Relaxed surfaces of Ba4ClN2 (R-3m)

Miller indices refer to the conventional cell with roughly a = 4.1 Å, c = 44.6 Å. A slab's termination, or an adsorbate's site, needn't be the most stable one. Unless it was free, the lattice is the bulk crystal's, which may come from another functional.

A (0001) slab (4 Ba, 1 Cl and 2 N atoms), relaxed in r2SCAN+rVV10:
7
Lattice="4.0216 0 0 -2.0108 3.4828 0 0 0 26.3901" pbc="T T F"
Ba 0 0 7.935
N 0 2.322 9.346
Ba 2.011 1.161 10.895
Cl 0 0 13.195
Ba 0 2.322 15.495
N 2.011 1.161 17.044
Ba 0 0 18.455

A (10-14) slab (16 Ba, 4 Cl and 8 N atoms), relaxed in r2SCAN+rVV10:
28
Lattice="4.0216 0 0 0 15.9317 0 0 0 29.3712" pbc="T T F"
Ba 0 6.736 8.214
N 2.011 8.126 9.115
Ba 0 10.057 9.395
Cl 2.011 12.665 9.596
Ba 0 15.274 10.03
N 2.011 0.801 10.971
Ba 0 2.658 11.211
Ba 2.011 7.711 11.631
N 0 9.6 12.003
Ba 2.011 11.292 12.644
Cl 0 13.864 12.865
Ba 2.011 0.39 13.488
N 0 2.285 13.97
Ba 2.011 3.948 14.538
Ba 0 8.938 14.834
N 2.011 10.601 15.401
Ba 0 12.496 15.883
Cl 2.011 14.954 16.506
Ba 0 1.594 16.727
N 2.011 3.286 17.368
Ba 0 5.176 17.741
Ba 2.011 10.228 18.16
N 0 12.085 18.4
Ba 2.011 13.544 19.341
Cl 0 0.221 19.775
Ba 2.011 2.829 19.976
N 0 4.76 20.256
Ba 2.011 6.15 21.157

A (1 0 -1 10) slab (16 Ba, 4 Cl and 8 N atoms), relaxed in r2SCAN+rVV10:
28
Lattice="4.0216 0 0 0 19.1581 0 0 0 25.0885" pbc="T T F"
Ba 0 6.966 7.891
Ba 0 10.517 8.014
Cl 2.011 4.313 8.26
N 2.011 8.681 8.309
Ba 0 17.299 8.701
Ba 0 1.691 8.829
N 2.011 18.961 9.151
N 0 11.008 10.645
Ba 2.011 9.061 10.844
Ba 2.011 12.805 10.751
Cl 0 6.485 10.999
N 0 2.102 11.5
Ba 2.011 3.893 11.53
Ba 2.011 0.141 11.675
Ba 0 14.959 13.414
Ba 0 11.207 13.559
N 2.011 12.999 13.589
Cl 2.011 8.615 14.089
Ba 0 6.04 14.245
Ba 0 2.295 14.338
N 2.011 4.092 14.443
N 0 15.297 15.937
Ba 2.011 13.41 16.259
Ba 2.011 16.959 16.387
N 0 6.419 16.78
Cl 0 10.787 16.829
Ba 2.011 4.583 17.075
Ba 2.011 8.135 17.198

A (10-17) slab (16 Ba, 4 Cl and 8 N atoms), relaxed in r2SCAN+rVV10:
28
Lattice="4.0216 0 0 -2.0108 17.2712 0 0 0 26.183" pbc="T T F"
Ba 0 1.202 7.98
Cl 2.011 7.335 8.367
Ba 0 9.991 8.391
N 2.011 2.767 8.632
Ba 0 4.698 8.575
N 2.011 11.606 9.043
Ba 0 13.491 8.997
Ba 2.011 2.766 11.165
N 0 4.707 11.238
Cl 0 9.072 11.405
Ba 2.011 6.462 11.583
Ba 2.011 11.621 11.6
N 0 13.568 11.716
Ba 2.011 15.311 12.035
Ba 0 4.483 14.148
N 2.011 6.225 14.467
Ba 0 8.173 14.583
Ba 0 13.331 14.6
Cl 2.011 10.722 14.778
N 2.011 15.087 14.945
Ba 0 17.027 15.018
N 0 8.187 17.14
Ba 2.011 6.302 17.186
Ba 2.011 15.096 17.608
N 0 17.026 17.551
Ba 2.011 9.802 17.792
Cl 0 12.458 17.816
Ba 0 1.32 18.203

A (10-11) slab (16 Ba, 4 Cl and 8 N atoms), relaxed in r2SCAN+rVV10 with the first 16 atoms held:
28
Lattice="4.0216 0 0 -2.0108 15.284 0 0 0 32.3594" pbc="T T F"
N 0 11.559 12.419
N 0 3.99 12.995
Ba 2.011 13.137 13.463
Ba 2.011 5.544 14.041
Cl 2.011 0.265 14.443
Ba 0 10.269 14.846
Ba 0 2.676 15.424
N 2.011 11.823 15.891
N 2.011 4.254 16.468
Ba 0 13.402 16.936
Ba 0 5.809 17.514
Cl 0 0.529 17.916
Ba 2.011 10.533 18.318
Ba 2.011 2.941 18.897
N 0 12.088 19.364
N 0 4.519 19.941
Ba 0 10.325 7.805
N 2.011 11.237 9.186
Ba 0 12.959 10.08
Cl 0 0.144 10.967
Ba 2.011 9.962 11.415
Ba 2.011 2.778 11.782
Ba 2.011 13.3 20.577
Ba 2.011 6.116 20.944
Cl 2.011 0.65 21.392
Ba 0 3.119 22.279
N 2.011 4.841 23.173
Ba 0 5.753 24.554

A (11-29) slab (24 Ba, 6 Cl and 12 N atoms), relaxed in r2SCAN+rVV10 with the first 18 atoms held:
42
Lattice="6.9657 0 0 -1.1609 16.3903 0 0 0 29.046" pbc="T T F"
N 4.644 4.694 12.181
Ba 1.161 11.156 12.576
Ba 0 6.083 12.731
N 3.483 12.545 13.126
Ba 5.805 2.586 13.509
Cl 2.322 8.25 13.588
Ba 5.805 13.913 13.667
N 1.161 3.954 14.05
Ba 4.644 10.416 14.446
Ba 3.483 5.343 14.6
N 0 11.805 14.996
Ba 2.322 1.846 15.379
Cl 5.805 7.509 15.458
Ba 2.322 13.173 15.537
N 4.644 3.213 15.92
Ba 1.161 9.676 16.315
Ba 0 4.603 16.47
N 3.483 11.065 16.865
Ba 2.797 5.181 7.796
N 4.789 6 8.911
Ba -0.151 7.513 8.853
Ba 5.968 4.035 9.775
Cl 2.322 9.813 9.8
N 1.228 5.59 10.072
Ba 3.462 7.013 10.845
Ba 4.66 12.087 10.757
Ba 1.576 14.69 11.177
Ba 2.439 3.477 11.545
Cl 5.821 9.093 11.555
N -0.142 13.103 11.56
N 1.303 2.656 17.486
Cl 2.306 6.666 17.491
Ba 5.687 12.281 17.501
Ba 6.55 1.069 17.869
Ba 4.664 8.746 18.201
Ba 3.467 3.672 18.289
N -0.068 10.169 18.974
Cl 5.805 5.946 19.246
Ba 2.159 11.724 19.271
N 3.338 9.759 20.135
Ba 1.312 8.246 20.193
Ba 5.33 10.577 21.25

A (11-29) slab (36 Ba, 9 Cl and 18 N atoms), relaxed in r2SCAN+rVV10 with the first 19 atoms held:
63
Lattice="6.9657 0 0 -1.1609 16.3903 0 0 0 34.655" pbc="T T F"
N 0 11.805 14.996
Ba 2.322 1.846 15.379
Cl 5.805 7.509 15.458
Ba 2.322 13.173 15.537
N 4.644 3.213 15.92
Ba 1.161 9.676 16.315
Ba 0 4.603 16.47
N 3.483 11.065 16.865
Ba 5.805 1.106 17.248
Cl 2.322 6.769 17.327
Ba 5.805 12.433 17.407
N 1.161 2.473 17.79
Ba 4.644 8.936 18.185
Ba 3.483 3.863 18.34
N 0 10.325 18.735
Ba 2.322 0.366 19.118
Cl 5.805 6.029 19.197
Ba 2.322 11.693 19.276
N 4.644 1.733 19.659
Ba 2.766 5.202 7.868
Ba -0.218 7.565 8.844
N 4.741 6.04 9.051
Ba 5.979 4.068 9.822
Cl 2.23 9.862 9.758
N 1.21 5.671 10.056
Ba 4.492 12.226 10.829
Ba 0.775 15.21 10.763
Ba 3.361 7.145 10.876
Cl 5.803 9.183 11.498
Ba 2.453 3.573 11.59
N -0.34 13.351 11.59
N 4.72 4.614 12.398
Ba 1.143 11.373 12.48
Ba -0.105 6.164 12.674
N 3.582 12.342 13.223
Ba 5.84 2.588 13.52
Cl 2.238 8.272 13.66
Ba 5.595 13.978 13.815
N 1.165 4.04 13.964
Ba 4.688 10.378 14.4
Ba 3.475 5.366 14.633
Ba 1.168 8.173 20.022
Ba -0.044 3.161 20.255
N 3.479 9.499 20.691
Ba 4.854 15.951 20.84
Cl 2.406 5.267 20.995
Ba 5.769 10.951 21.135
N 1.062 1.197 21.432
Ba 4.749 7.375 21.981
Ba 3.501 2.166 22.175
N -0.076 8.924 22.257
N 4.984 0.188 23.065
Ba 2.191 9.966 23.065
Cl 5.807 4.355 23.157
Ba 0.152 1.313 23.826
Ba 1.283 6.394 23.779
Ba 2.708 14.719 23.892
N 3.434 7.868 24.599
Ba 5.63 9.471 24.833
Cl 2.414 3.677 24.897
N -0.097 7.498 25.604
Ba 4.861 5.974 25.811
Ba 1.878 8.336 26.787

A (11-26) slab (24 Ba, 6 Cl and 12 N atoms), relaxed in r2SCAN+rVV10 with the first 16 atoms held:
42
Lattice="6.9657 0 0 2.3219 15.7616 0 0 0 28.2234" pbc="T T F"
N 1.161 0.106 12.171
N 4.644 7.959 12.164
Ba 3.483 1.528 12.546
Ba 6.966 9.404 12.545
Cl 2.322 11.657 13.14
Ba 5.805 6.024 13.733
Ba 4.644 13.91 13.734
N 1.161 7.446 14.108
N 6.966 15.355 14.115
Ba 6.966 1.015 14.491
Ba 3.483 8.891 14.489
Cl 5.805 11.144 15.084
Ba 2.322 5.511 15.677
Ba 8.127 13.397 15.678
N 4.644 6.933 16.052
N 3.483 14.842 16.06
Ba 2.8 7.838 7.77
Ba 6.821 10.302 8.51
N 4.786 8.831 8.752
Cl 2.376 12.736 9.136
Ba 4.833 15.108 9.826
Ba 5.968 6.99 9.887
N 8.21 8.567 9.959
Ba 6.502 1.91 10.344
N 4.587 0.433 10.622
Ba 3.469 10.069 10.554
Cl 5.843 12.234 10.996
Ba 2.43 6.645 11.688
Ba 8.228 14.325 11.726
Ba 3.375 0.394 16.536
Ba 6.864 8.476 16.497
Cl 2.284 10.567 17.227
N 1.217 6.606 17.601
Ba 4.658 12.732 17.67
Ba 6.269 5.129 17.879
Ba 6.803 0.049 18.337
N 6.882 14.234 18.264
Ba 3.293 7.693 18.398
Cl 5.75 10.065 19.088
N 3.341 13.97 19.472
Ba 8.271 12.499 19.714
Ba 5.327 14.963 20.454

A (11-23) slab (24 Ba, 6 Cl and 12 N atoms), relaxed in r2SCAN+rVV10 with the first 16 atoms held:
42
Lattice="6.9657 0 0 -1.1609 15.3719 0 0 0 27.4564" pbc="T T F"
Ba 3.483 12.536 11.582
Cl 5.805 14.846 11.887
Ba 2.322 1.784 12.192
N 4.644 3.265 12.387
Ba 0 4.723 12.58
Ba 2.322 9.333 13.188
N 4.644 10.791 13.38
Ba 0 12.273 13.576
Cl 2.322 14.583 13.881
Ba 5.805 1.521 14.185
N 1.161 3.002 14.381
Ba 3.483 4.46 14.573
Ba 5.805 9.07 15.181
N 1.161 10.528 15.374
Ba 3.483 12.01 15.569
Cl 5.805 14.32 15.874
Cl 0.214 0.16 7.809
Ba 2.541 2.384 8.185
Ba 6.581 5.044 8.452
N 4.572 3.742 8.89
Ba 2.724 10.076 9.118
Ba -0.333 12.857 9.343
N 4.772 11.269 9.812
Cl 2.207 15.139 9.883
Ba 5.848 1.921 10.131
N 1.127 3.546 10.181
Ba 3.377 5.032 10.617
Ba 5.989 9.556 11.15
N 1.301 10.965 11.258
Ba 2.394 1.173 16.202
Ba -0.099 4.262 16.526
N 4.633 2.669 16.622
Ba 2.449 8.686 17.041
Ba 0.005 11.758 17.52
N 4.701 10.187 17.559
N 1.098 2.55 17.881
Cl 2.567 13.895 18.096
Ba 6.027 1.164 18.278
Ba 3.079 3.726 18.696
N 1.256 9.978 18.812
Ba 6.213 8.645 19.291
Ba 3.238 11.136 19.613
